Relaxed structures: TiN(001) on Nb-ended Nb2AlC(0001) (211 MAX structure)

The metal film is strained to fit the substrate, and the learned potential PET-MAD placed it. DFT then relaxed the substrate's upper half and the film's two nearest planes, with the rest of the film rigid.

The substrate's slab alone (24 Al, 24 C and 48 Nb atoms), relaxed in r2SCAN+rVV10:
96
Lattice="-4.6484 8.0513 0 -10.8464 -2.6838 0 0 0 31.3985" pbc="T T F"
Al -10.846 -0.894 5.5
Al -7.747 -0.894 5.5
Al -4.648 -0.894 5.5
Al -12.396 1.789 5.5
Al -9.297 1.789 5.5
Al -6.198 1.789 5.5
Al -3.099 1.789 5.5
Al -13.945 4.473 5.5
Al -10.846 4.473 5.5
Al -7.747 4.473 5.5
Al -4.648 4.473 5.5
Al -6.198 7.157 5.5
Nb -9.294 -1.788 7.708
Nb -10.844 0.896 7.708
Nb -7.745 0.896 7.708
Nb -4.646 0.896 7.708
Nb -1.547 0.896 7.708
Nb -12.393 3.58 7.708
Nb -9.294 3.58 7.708
Nb -6.195 3.58 7.708
Nb -3.096 3.58 7.708
Nb -10.844 6.263 7.708
Nb -7.745 6.263 7.708
Nb -4.646 6.263 7.708
C -10.845 -2.683 8.96
C -12.395 0.001 8.96
C -9.296 0.001 8.96
C -6.197 0.001 8.96
C -3.098 0.001 8.96
C -13.944 2.684 8.96
C -10.845 2.684 8.96
C -7.746 2.684 8.96
C -4.647 2.684 8.96
C -12.395 5.368 8.96
C -9.296 5.368 8.96
C -6.197 5.368 8.96
Nb -10.846 -0.895 10.206
Nb -7.747 -0.895 10.206
Nb -4.648 -0.895 10.206
Nb -12.396 1.789 10.206
Nb -9.297 1.789 10.206
Nb -6.198 1.789 10.206
Nb -3.099 1.789 10.206
Nb -13.945 4.473 10.206
Nb -10.846 4.473 10.206
Nb -7.747 4.473 10.206
Nb -4.648 4.473 10.206
Nb -6.198 7.157 10.206
Al -9.297 -1.789 12.439
Al -10.846 0.895 12.439
Al -7.747 0.895 12.439
Al -4.648 0.895 12.439
Al -1.55 0.895 12.439
Al -12.396 3.578 12.439
Al -9.297 3.578 12.439
Al -6.198 3.578 12.439
Al -3.099 3.578 12.439
Al -10.846 6.262 12.439
Al -7.747 6.262 12.439
Al -4.648 6.262 12.439
Nb -10.846 -0.896 14.69
Nb -7.747 -0.896 14.69
Nb -4.648 -0.896 14.69
Nb -12.395 1.787 14.69
Nb -9.296 1.787 14.69
Nb -6.198 1.787 14.69
Nb -3.099 1.787 14.69
Nb -13.945 4.471 14.69
Nb -10.846 4.471 14.69
Nb -7.747 4.471 14.69
Nb -4.648 4.471 14.69
Nb -6.197 7.155 14.69
C -9.296 -0.002 15.952
C -6.197 -0.002 15.952
C -3.098 -0.002 15.952
C -10.845 2.682 15.952
C -7.746 2.682 15.952
C -4.647 2.682 15.952
C -1.548 2.682 15.952
C -12.395 5.366 15.952
C -9.296 5.366 15.952
C -6.197 5.366 15.952
C -3.098 5.366 15.952
C -4.647 8.05 15.952
Nb -9.296 -1.791 17.129
Nb -10.845 0.893 17.129
Nb -7.746 0.893 17.129
Nb -4.647 0.893 17.129
Nb -1.548 0.893 17.129
Nb -12.394 3.577 17.129
Nb -9.296 3.577 17.129
Nb -6.197 3.577 17.129
Nb -3.098 3.577 17.129
Nb -10.845 6.26 17.129
Nb -7.746 6.26 17.129
Nb -4.647 6.26 17.129

The strained film alone (44 N and 44 Ti atoms), relaxed in r2SCAN+rVV10:
88
Lattice="-4.6484 8.0513 0 -10.8464 -2.6838 0 0 0 31.3985" pbc="T T F"
N -11.247 -0.466 19.385
N -6.88 -0.222 19.385
N -2.514 0.022 19.385
N -9.134 1.729 19.385
N -4.767 1.973 19.385
N -11.388 3.681 19.385
N -7.021 3.925 19.385
N -2.655 4.169 19.385
N -13.642 5.633 19.385
N -9.275 5.877 19.385
N -4.908 6.121 19.385
Ti -9.064 -0.344 19.539
Ti -4.697 -0.101 19.539
Ti -0.33 0.143 19.539
Ti -11.317 1.607 19.539
Ti -6.951 1.851 19.539
Ti -2.584 2.095 19.539
Ti -13.571 3.559 19.539
Ti -9.204 3.803 19.539
Ti -4.838 4.047 19.539
Ti -11.458 5.755 19.539
Ti -7.091 5.999 19.539
Ti -11.247 -0.466 21.541
N -9.063 -0.344 21.522
Ti -6.88 -0.222 21.541
N -4.697 -0.1 21.522
Ti -2.513 0.022 21.541
N -0.33 0.144 21.522
N -11.317 1.608 21.522
Ti -9.134 1.73 21.541
N -6.951 1.852 21.522
Ti -4.767 1.974 21.541
N -2.584 2.096 21.522
N -13.571 3.559 21.522
Ti -11.388 3.681 21.541
N -9.204 3.803 21.522
Ti -7.021 3.925 21.541
N -4.838 4.047 21.522
Ti -2.654 4.169 21.541
Ti -13.642 5.633 21.541
N -11.458 5.755 21.522
Ti -9.275 5.877 21.541
N -7.091 5.999 21.522
Ti -4.908 6.121 21.541
N -11.248 -0.467 23.642
Ti -9.065 -0.345 23.641
N -6.881 -0.223 23.642
Ti -4.698 -0.101 23.641
N -2.514 0.021 23.642
Ti -0.331 0.143 23.641
Ti -11.318 1.607 23.641
N -9.135 1.729 23.642
Ti -6.952 1.851 23.641
N -4.768 1.973 23.642
Ti -2.585 2.095 23.641
Ti -13.572 3.559 23.641
N -11.389 3.681 23.642
Ti -9.205 3.803 23.641
N -7.022 3.925 23.642
Ti -4.839 4.047 23.641
N -2.655 4.169 23.642
N -13.643 5.633 23.642
Ti -11.459 5.755 23.641
N -9.276 5.877 23.642
Ti -7.093 5.999 23.641
N -4.909 6.121 23.642
Ti -11.248 -0.467 25.754
N -9.065 -0.345 25.754
Ti -6.881 -0.223 25.754
N -4.698 -0.101 25.754
Ti -2.515 0.021 25.754
N -0.331 0.143 25.754
N -11.318 1.607 25.754
Ti -9.135 1.729 25.754
N -6.952 1.851 25.754
Ti -4.768 1.973 25.754
N -2.585 2.095 25.754
N -13.572 3.559 25.754
Ti -11.389 3.681 25.754
N -9.205 3.803 25.754
Ti -7.022 3.925 25.754
N -4.839 4.047 25.754
Ti -2.655 4.169 25.754
Ti -13.643 5.633 25.754
N -11.459 5.755 25.754
Ti -9.276 5.877 25.754
N -7.093 5.999 25.754
Ti -4.909 6.121 25.754
